Relaxed crystal structures

MgHfSi2O7 (Imma), relaxed in r2SCAN:
{"group": "Imma", "cell": {"a": 6.674, "b": 6.454, "c": 9.233}, "sites": [["Mg", "4b", 0, 0, 0.5], ["Hf", "4d", 0.25, 0.25, 0.75], ["Si", "4a", 0, 0, 0], ["Si", "4c", 0.25, 0.25, 0.25], ["O", "4e", 0, 0.25, 0.6254], ["O", "4e", 0, 0.25, 0.3252], ["O", "4e", 0, 0.25, 0.9257], ["O", "16j", 0.1929, 0.4546, 0.128]]}

Al2Si2O7 (Fd-3m), relaxed in r2SCAN:
{"group": "Fd-3m", "origin": 2, "cell": {"a": 8.991}, "sites": [["Al", "16d", 0.5, 0.5, 0.5], ["Si", "16c", 0, 0, 0], ["O", "48f", 0.3295, 0.125, 0.125], ["O", "8b", 0.375, 0.375, 0.375]]}
